Relaxed structures: P63/mmc Ti2GaC(0001) on P42/mnm MgSb2O6(101)

12 cells of Ti2GaC(0001) on 2 of MgSb2O6(101), with [1-210] along [010]; the film is strained by +1.2% and −2.4% in the plane and +0.5% along its normal. The learned potential PET-MAD placed the film on the substrate, for up to three pairs of terminations. DFT then relaxed up to 6 Å on each side of the interface, with the rest of the substrate held and the rest of the film rigid, and the same atoms of each slab alone.

The interface (24 C, 24 Ga, 20 Mg, 120 O, 40 Sb and 48 Ti atoms), relaxed in r2SCAN+rVV10:
276
Lattice="9.3006 0 0 0 10.3565 0 0 0 48" pbc="T T F"
O 4.095 0.192 7.279
O 8.745 0.192 7.279
O 1.18 3.692 7.453
O 5.83 3.692 7.453
Mg 0.129 2.051 7.698
Mg 4.78 2.051 7.698
O 3.796 7.852 8.653
O 8.446 7.852 8.653
O 3.298 2.669 8.864
O 7.949 2.669 8.864
Sb 2.152 4.391 8.908
Sb 6.802 4.391 8.908
O 1.409 6.168 8.931
O 6.059 6.168 8.931
Sb 4.558 9.648 8.856
Sb 9.208 9.648 8.856
O 1.102 0.926 9.024
O 5.753 0.926 9.024
O 3.735 5.082 9.918
O 8.385 5.082 9.918
Sb 0.005 6.855 10.137
Sb 4.656 6.855 10.137
O 0.951 8.641 10.241
O 5.601 8.641 10.241
O 3.324 10.294 10.206
O 7.974 10.294 10.206
Sb 2.369 1.656 10.31
Sb 7.019 1.656 10.31
O 1.41 3.399 10.422
O 6.06 3.399 10.422
O 3.261 7.42 11.489
O 7.911 7.42 11.489
O 3.73 2.294 11.565
O 8.38 2.294 11.565
Mg 4.631 4.126 11.635
Mg 9.282 4.126 11.635
Mg 2.32 9.244 11.632
Mg 6.97 9.244 11.632
O 0.916 5.941 11.688
O 5.566 5.941 11.688
O 1.411 0.73 11.77
O 6.062 0.73 11.77
O 3.204 4.743 12.906
O 7.854 4.743 12.906
O 3.759 9.914 12.925
O 8.409 9.914 12.925
Sb 0 1.343 13.014
Sb 4.65 1.343 13.014
Sb 2.325 6.522 13.014
Sb 6.975 6.522 13.014
O 0.921 3.089 13.167
O 5.571 3.089 13.167
O 1.404 8.267 13.167
O 6.055 8.267 13.167
O 3.246 2.005 14.253
O 7.896 2.005 14.253
O 3.729 7.184 14.253
O 8.38 7.184 14.253
Sb 2.325 3.751 14.406
Sb 6.975 3.751 14.406
Sb 0 8.929 14.406
Sb 4.65 8.929 14.406
O 0.888 0.357 14.504
O 5.539 0.357 14.504
O 1.437 5.535 14.504
O 6.087 5.535 14.504
O 3.729 4.35 15.677
O 8.38 4.35 15.677
O 3.246 9.528 15.677
O 7.896 9.528 15.677
Mg 2.325 1.002 15.788
Mg 6.975 1.002 15.788
Mg 0 6.18 15.788
Mg 4.65 6.18 15.788
O 1.404 2.832 15.899
O 6.055 2.832 15.899
O 0.921 8.011 15.899
O 5.571 8.011 15.899
O 3.762 1.647 17.072
O 8.412 1.647 17.072
O 3.213 6.825 17.072
O 7.864 6.825 17.072
Sb 0 3.431 17.169
Sb 4.65 3.431 17.169
Sb 2.325 8.61 17.169
Sb 6.975 8.61 17.169
O 1.404 -0.001 17.323
O 6.055 -0.001 17.323
O 0.921 5.177 17.323
O 5.571 5.177 17.323
O 3.246 4.093 18.408
O 7.896 4.093 18.408
O 3.729 9.271 18.408
O 8.38 9.271 18.408
Sb 0 0.661 18.562
Sb 4.65 0.661 18.562
Sb 2.325 5.839 18.562
Sb 6.975 5.839 18.562
O 0.888 2.445 18.659
O 5.539 2.445 18.659
O 1.437 7.623 18.659
O 6.087 7.623 18.659
O 3.246 1.26 19.832
O 7.896 1.26 19.832
O 3.729 6.438 19.832
O 8.38 6.438 19.832
Mg 2.325 3.09 19.943
Mg 6.975 3.09 19.943
Mg 0 8.268 19.943
Mg 4.65 8.268 19.943
O 1.404 4.92 20.054
O 6.055 4.92 20.054
O 0.921 10.098 20.054
O 5.571 10.098 20.054
O 3.762 3.735 21.227
O 8.412 3.735 21.227
O 3.213 8.914 21.227
O 7.864 8.914 21.227
Sb 2.325 0.341 21.325
Sb 6.975 0.341 21.325
Sb 0 5.519 21.325
Sb 4.65 5.519 21.325
O 1.404 2.087 21.478
O 6.055 2.087 21.478
O 0.921 7.265 21.478
O 5.571 7.265 21.478
O 8.381 1.006 22.536
O 3.208 6.182 22.489
O 3.736 0.997 22.572
O 7.894 6.173 22.561
Sb 0.005 2.744 22.697
Sb 4.633 2.744 22.729
Sb 2.329 7.934 22.712
Sb 6.984 7.93 22.715
O 0.873 4.537 22.828
O 5.501 4.539 22.837
O 1.446 9.723 22.829
O 6.105 9.719 22.841
O 7.879 3.362 23.935
O 3.782 8.519 23.909
O 8.444 8.495 23.907
O 3.195 3.291 24.002
Mg 2.394 5.15 24.009
Mg 6.982 5.135 24.019
Mg 4.633 0.011 24.126
Mg 9.26 0.013 24.076
O 0.857 1.873 24.233
O 1.415 7.021 24.246
O 5.519 1.932 24.304
O 6.157 7.005 24.303
O 3.776 5.89 25.201
O 7.694 0.635 25.273
O 3.095 0.471 25.409
Sb 7.075 2.468 25.48
O 8.412 5.729 25.538
Sb 4.613 7.58 25.455
Sb 9.28 7.591 25.475
Sb 2.305 2.4 25.561
O 0.707 9.411 25.729
O 5.414 9.396 25.728
O 6.284 4.318 25.849
O 1.587 4.549 25.823
O 7.633 8.077 26.415
O 3.048 8.088 26.569
O 8.576 2.896 26.672
Mg 2.608 6.129 26.733
Mg 6.845 6.221 26.677
Sb 6.973 9.883 26.837
Sb 2.268 9.821 26.881
Sb 0.096 4.652 27.044
O 5.971 2.047 27.099
O 0.752 6.836 27.14
Sb 4.765 3.704 27.189
O 5.133 6.793 27.215
O 7.4 6.33 28.542
O 4.07 1.113 28.565
O 1.103 1.249 28.581
O 2.685 5.55 28.583
O 5.751 9.02 28.58
O 8.854 9.025 28.632
Ti 5.821 7.286 29.498
Ti 2.646 1.932 29.631
Ti 5.615 2.054 29.583
Ti 9.003 2.062 29.647
Ti 8.795 7.318 29.597
Ti 7.283 4.745 29.704
Ti 2.658 7.179 29.745
Ti 7.328 9.749 29.701
Ti 0.982 9.886 29.664
Ti 4.315 9.884 29.661
Ti 1.21 4.718 29.785
Ti 4.131 4.687 29.763
C 7.288 2.912 30.707
C 5.747 0.358 30.845
C 1.118 2.938 30.847
C 4.197 2.914 30.845
C 5.747 5.527 30.811
C 8.868 5.531 30.836
C 1.111 8.105 30.831
C 4.215 8.086 30.804
C 2.651 0.346 30.893
C 8.859 0.375 30.87
C 7.306 8.1 30.859
C 2.656 5.551 31.07
Ti 7.297 1.218 31.941
Ti 8.825 3.773 31.949
Ti 1.114 1.217 32.041
Ti 4.201 1.214 32.028
Ti 2.661 3.75 32.021
Ti 5.775 3.766 31.951
Ti 1.062 6.409 32.031
Ti 4.253 6.4 32.015
Ti 7.302 6.375 31.997
Ti 2.666 8.968 31.964
Ti 5.746 8.952 32.004
Ti 8.873 8.967 32.027
Ga 2.655 2.038 34.173
Ga 5.755 2.038 34.173
Ga 8.856 2.038 34.173
Ga 1.105 4.627 34.173
Ga 4.205 4.627 34.173
Ga 7.306 4.627 34.173
Ga 2.655 7.216 34.173
Ga 5.755 7.216 34.173
Ga 8.856 7.216 34.173
Ga 1.105 9.805 34.173
Ga 4.205 9.805 34.173
Ga 7.306 9.805 34.173
Ti 1.107 1.189 36.335
Ti 4.207 1.189 36.335
Ti 7.308 1.189 36.335
Ti 2.657 3.778 36.335
Ti 5.758 3.778 36.335
Ti 8.858 3.778 36.335
Ti 1.107 6.367 36.335
Ti 4.207 6.367 36.335
Ti 7.308 6.367 36.335
Ti 2.657 8.956 36.335
Ti 5.758 8.956 36.335
Ti 8.858 8.956 36.335
C 2.658 0.329 37.481
C 5.758 0.329 37.481
C 8.858 0.329 37.481
C 1.108 2.918 37.481
C 4.208 2.918 37.481
C 7.308 2.918 37.481
C 2.658 5.508 37.481
C 5.758 5.508 37.481
C 8.858 5.508 37.481
C 1.108 8.097 37.481
C 4.208 8.097 37.481
C 7.308 8.097 37.481
Ti 2.658 2.062 38.64
Ti 5.758 2.062 38.64
Ti 8.859 2.062 38.64
Ti 1.108 4.651 38.64
Ti 4.208 4.651 38.64
Ti 7.309 4.651 38.64
Ti 2.658 7.24 38.64
Ti 5.758 7.24 38.64
Ti 8.859 7.24 38.64
Ti 1.108 9.829 38.64
Ti 4.208 9.829 38.64
Ti 7.309 9.829 38.64
Ga 1.109 1.212 40.776
Ga 4.209 1.212 40.776
Ga 7.309 1.212 40.776
Ga 2.659 3.801 40.776
Ga 5.759 3.801 40.776
Ga 8.859 3.801 40.776
Ga 1.109 6.39 40.776
Ga 4.209 6.39 40.776
Ga 7.309 6.39 40.776
Ga 2.659 8.979 40.776
Ga 5.759 8.979 40.776
Ga 8.859 8.979 40.776

The strained slab of P63/mmc Ti2GaC(0001) alone (24 C, 24 Ga and 48 Ti atoms), relaxed in r2SCAN+rVV10:
96
Lattice="9.3006 0 0 0 10.3565 0 0 0 25.6" pbc="T T F"
Ti 2.641 2.102 7.26
Ti 5.741 2.102 7.26
Ti 8.841 2.102 7.26
Ti 1.091 4.691 7.26
Ti 4.191 4.691 7.26
Ti 7.291 4.691 7.26
Ti 2.64 7.28 7.26
Ti 5.741 7.28 7.26
Ti 8.841 7.28 7.26
Ti 1.09 9.87 7.26
Ti 4.191 9.869 7.26
Ti 7.291 9.869 7.26
C 2.641 0.368 8.385
C 5.741 0.368 8.385
C 8.841 0.368 8.385
C 1.091 2.957 8.385
C 4.191 2.957 8.385
C 7.291 2.957 8.385
C 2.641 5.546 8.385
C 5.741 5.546 8.385
C 8.841 5.546 8.385
C 1.091 8.135 8.385
C 4.191 8.135 8.385
C 7.291 8.135 8.385
Ti 1.091 1.224 9.554
Ti 4.191 1.224 9.554
Ti 7.291 1.224 9.554
Ti 2.641 3.813 9.554
Ti 5.741 3.813 9.554
Ti 8.841 3.813 9.554
Ti 1.091 6.402 9.554
Ti 4.191 6.402 9.554
Ti 7.291 6.402 9.554
Ti 2.641 8.991 9.554
Ti 5.741 8.991 9.554
Ti 8.841 8.991 9.554
Ga 2.64 2.064 11.733
Ga 5.74 2.064 11.733
Ga 8.84 2.064 11.733
Ga 1.09 4.653 11.733
Ga 4.19 4.653 11.733
Ga 7.29 4.653 11.733
Ga 2.64 7.242 11.733
Ga 5.74 7.242 11.733
Ga 8.84 7.242 11.733
Ga 1.09 9.831 11.733
Ga 4.19 9.831 11.733
Ga 7.29 9.831 11.733
Ti 1.092 1.215 13.895
Ti 4.192 1.215 13.895
Ti 7.292 1.215 13.895
Ti 2.642 3.804 13.895
Ti 5.742 3.804 13.895
Ti 8.842 3.804 13.895
Ti 1.092 6.394 13.895
Ti 4.192 6.394 13.895
Ti 7.292 6.394 13.895
Ti 2.642 8.983 13.895
Ti 5.742 8.983 13.895
Ti 8.842 8.983 13.895
C 2.642 0.356 15.041
C 5.743 0.356 15.041
C 8.843 0.356 15.041
C 1.092 2.945 15.041
C 4.192 2.945 15.041
C 7.293 2.945 15.041
C 2.642 5.534 15.041
C 5.743 5.534 15.041
C 8.843 5.534 15.041
C 1.092 8.123 15.041
C 4.192 8.123 15.041
C 7.293 8.123 15.041
Ti 2.643 2.088 16.2
Ti 5.743 2.088 16.2
Ti 8.843 2.088 16.2
Ti 1.093 4.677 16.2
Ti 4.193 4.677 16.2
Ti 7.293 4.677 16.2
Ti 2.643 7.267 16.2
Ti 5.743 7.267 16.2
Ti 8.843 7.267 16.2
Ti 1.093 9.856 16.2
Ti 4.193 9.856 16.2
Ti 7.293 9.856 16.2
Ga 1.093 1.238 18.337
Ga 4.193 1.238 18.337
Ga 7.294 1.238 18.337
Ga 2.643 3.827 18.337
Ga 5.744 3.827 18.337
Ga 8.844 3.827 18.337
Ga 1.093 6.416 18.337
Ga 4.193 6.416 18.337
Ga 7.294 6.416 18.337
Ga 2.643 9.006 18.337
Ga 5.744 9.006 18.337
Ga 8.844 9.006 18.337
